Relaxed structures: P63/mmc Ru(0001) on I41/a BaMoO4(101)

12 cells of Ru(0001) on 2 of BaMoO4(101), with [11-20] along [010]; the film is strained by +3.5% and −1.6% in the plane and −0.3% along its normal. The learned potential PET-MAD placed the film on the substrate, for up to three pairs of terminations. DFT then relaxed up to 6 Å on each side of the interface, with the rest of the substrate held and the rest of the film rigid, and the same atoms of each slab alone.

The interface (Ba16Mo16O64Ru72), relaxed in r2SCAN+rVV10:
168
Lattice="5.5882 0 0 0 13.807 0 0 0 46.08" pbc="T T F"
O 1.74 6.778 7.024
O 4.534 13.681 7.024
Ba 2.875 1.938 7.148
Ba 0.081 8.841 7.148
O 3.39 4.451 7.323
O 0.596 11.354 7.323
O 0.619 3.23 7.894
O 3.413 10.133 7.894
Mo 2.848 5.932 8.097
Mo 0.053 12.836 8.097
O 1.462 0.104 8.359
O 4.256 7.007 8.359
O 4.243 1.824 9.346
O 1.449 8.728 9.346
Mo 0 2.98 9.515
Mo 2.795 9.883 9.515
O 2.1 5.572 9.675
O 4.894 12.476 9.675
O 4.93 4.432 10.29
O 2.136 11.335 10.29
O 1.326 2.365 10.522
O 4.12 9.268 10.522
Ba 2.799 0.085 10.788
Ba 0.005 6.988 10.788
Ba 2.794 4.136 12.06
Ba 0 11.039 12.06
O 4.29 1.877 12.303
O 1.496 8.78 12.303
O 3.486 6.719 12.551
O 0.692 13.623 12.551
O 0.692 5.648 13.025
O 3.486 12.552 13.025
Mo 0 1.249 13.337
Mo 2.794 8.153 13.337
O 1.299 2.437 13.568
O 4.093 9.34 13.568
O 4.29 4.079 14.384
O 1.496 10.982 14.384
Mo 0 5.266 14.615
Mo 2.794 12.17 14.615
O 4.896 0.867 14.926
O 2.102 7.771 14.926
O 4.896 6.7 15.401
O 2.102 13.603 15.401
O 1.299 4.639 15.649
O 4.093 11.542 15.649
Ba 2.794 2.38 15.892
Ba 0 9.284 15.892
Ba 2.794 6.397 17.17
Ba 0 13.301 17.17
O 4.29 4.138 17.413
O 1.496 11.042 17.413
O 0.692 2.078 17.662
O 3.486 8.981 17.662
O 3.486 1.007 18.136
O 0.692 7.91 18.136
Mo 0 3.511 18.447
Mo 2.794 10.414 18.447
O 1.299 4.699 18.678
O 4.093 11.602 18.678
O 4.29 6.34 19.494
O 1.496 13.244 19.494
Mo 2.794 0.625 19.725
Mo 0 7.528 19.725
O 4.896 3.129 20.037
O 2.102 10.032 20.037
O 2.102 2.058 20.511
O 4.896 8.961 20.511
O 1.299 6.901 20.759
O 4.093 13.804 20.759
Ba 2.794 4.642 21.002
Ba 0 11.545 21.002
Ba 5.497 1.831 22.343
Ba 2.88 8.761 22.376
O 0.627 4.403 22.542
O 3.437 11.38 22.626
O 4.066 6.36 22.722
O 1.092 13.197 22.771
Mo 0.019 5.811 23.443
Mo 2.655 12.719 23.505
O 3.776 0.278 23.596
O 1.267 7.062 23.567
O 0.874 10.073 23.68
O 3.368 3.243 23.788
O 1.137 1.641 24.721
O 4.401 8.498 24.85
O 5.308 5.353 25.089
Mo 2.57 2.57 25.229
Mo 0.276 9.429 25.233
O 2.396 12.299 25.17
Ba 2.865 6.353 25.628
Ba 5.376 13.355 25.672
O 1.483 8.506 26.176
O 3.634 1.591 26.278
O 2.044 3.914 26.273
O 5.476 10.805 26.296
Ru 3.173 1.563 28.487
Ru 1.733 3.91 28.46
Ru 1.704 8.493 28.473
Ru 0.275 10.823 28.489
Ru 0.352 1.57 28.577
Ru 4.554 3.911 28.578
Ru 0.259 6.193 28.562
Ru 3.197 6.19 28.624
Ru 4.484 8.465 28.564
Ru 3.123 10.811 28.562
Ru 1.784 13.102 28.581
Ru 4.462 13.088 28.629
Ru 1.711 10.057 30.543
Ru 1.736 0.862 30.569
Ru 4.533 0.867 30.58
Ru 0.353 3.158 30.581
Ru 3.115 3.158 30.554
Ru 1.71 5.449 30.585
Ru 4.543 5.448 30.609
Ru 0.329 7.764 30.562
Ru 3.104 7.777 30.565
Ru 4.515 10.059 30.582
Ru 0.337 12.356 30.575
Ru 3.118 12.352 30.633
Ru 0.336 1.605 32.706
Ru 3.126 1.61 32.7
Ru 1.738 3.901 32.698
Ru 4.516 3.891 32.701
Ru 0.339 6.214 32.705
Ru 3.113 6.205 32.698
Ru 1.718 8.51 32.696
Ru 4.523 8.505 32.7
Ru 0.334 10.8 32.697
Ru 3.114 10.794 32.702
Ru 1.717 13.114 32.706
Ru 4.534 13.112 32.706
Ru 1.727 0.868 34.819
Ru 4.521 0.868 34.819
Ru 0.33 3.169 34.819
Ru 3.124 3.169 34.819
Ru 1.727 5.47 34.819
Ru 4.521 5.47 34.819
Ru 0.33 7.771 34.819
Ru 3.124 7.771 34.819
Ru 1.727 10.072 34.819
Ru 4.521 10.072 34.819
Ru 0.33 12.374 34.819
Ru 3.124 12.374 34.819
Ru 0.33 1.612 36.961
Ru 3.124 1.612 36.961
Ru 1.727 3.913 36.961
Ru 4.521 3.913 36.961
Ru 0.33 6.214 36.961
Ru 3.124 6.214 36.961
Ru 1.727 8.516 36.961
Ru 4.521 8.516 36.961
Ru 0.33 10.817 36.961
Ru 3.124 10.817 36.961
Ru 1.727 13.118 36.961
Ru 4.521 13.118 36.961
Ru 1.727 0.876 39.005
Ru 4.521 0.876 39.005
Ru 0.33 3.178 39.005
Ru 3.124 3.178 39.005
Ru 1.727 5.479 39.005
Ru 4.521 5.479 39.005
Ru 0.33 7.78 39.005
Ru 3.124 7.78 39.005
Ru 1.727 10.081 39.005
Ru 4.521 10.081 39.005
Ru 0.33 12.382 39.005
Ru 3.124 12.382 39.005

The strained slab of P63/mmc Ru(0001) alone (Ru72), relaxed in r2SCAN+rVV10:
72
Lattice="5.5882 0 0 0 13.807 0 0 0 24" pbc="T T F"
Ru 0.33 1.593 6.792
Ru 3.124 1.593 6.792
Ru 1.727 3.894 6.792
Ru 4.521 3.894 6.792
Ru 0.33 6.195 6.792
Ru 3.124 6.195 6.792
Ru 1.727 8.496 6.792
Ru 4.521 8.496 6.792
Ru 0.33 10.797 6.792
Ru 3.124 10.797 6.792
Ru 1.727 13.099 6.792
Ru 4.521 13.099 6.792
Ru 1.727 0.854 8.813
Ru 4.521 0.854 8.813
Ru 0.33 3.155 8.813
Ru 3.124 3.155 8.813
Ru 1.727 5.456 8.813
Ru 4.521 5.456 8.813
Ru 0.33 7.758 8.813
Ru 3.124 7.758 8.813
Ru 1.727 10.059 8.813
Ru 4.521 10.059 8.813
Ru 0.33 12.36 8.813
Ru 3.124 12.36 8.813
Ru 0.33 1.599 10.935
Ru 3.124 1.599 10.935
Ru 1.727 3.9 10.935
Ru 4.521 3.9 10.935
Ru 0.33 6.202 10.935
Ru 3.124 6.202 10.935
Ru 1.727 8.503 10.935
Ru 4.521 8.503 10.935
Ru 0.33 10.804 10.935
Ru 3.124 10.804 10.935
Ru 1.727 13.105 10.935
Ru 4.521 13.105 10.935
Ru 1.727 0.86 13.053
Ru 4.521 0.86 13.053
Ru 0.33 3.161 13.053
Ru 3.124 3.161 13.053
Ru 1.727 5.462 13.053
Ru 4.521 5.462 13.053
Ru 0.33 7.763 13.053
Ru 3.124 7.763 13.053
Ru 1.727 10.065 13.053
Ru 4.521 10.065 13.053
Ru 0.33 12.366 13.053
Ru 3.124 12.366 13.053
Ru 0.33 1.604 15.195
Ru 3.124 1.604 15.195
Ru 1.727 3.906 15.195
Ru 4.521 3.906 15.195
Ru 0.33 6.207 15.195
Ru 3.124 6.207 15.195
Ru 1.727 8.508 15.195
Ru 4.521 8.508 15.195
Ru 0.33 10.809 15.195
Ru 3.124 10.809 15.195
Ru 1.727 13.11 15.195
Ru 4.521 13.11 15.195
Ru 1.727 0.869 17.239
Ru 4.522 0.869 17.239
Ru 0.33 3.17 17.239
Ru 3.124 3.17 17.239
Ru 1.727 5.471 17.239
Ru 4.522 5.471 17.239
Ru 0.33 7.772 17.239
Ru 3.124 7.772 17.239
Ru 1.727 10.073 17.239
Ru 4.522 10.073 17.239
Ru 0.33 12.375 17.239
Ru 3.124 12.375 17.239
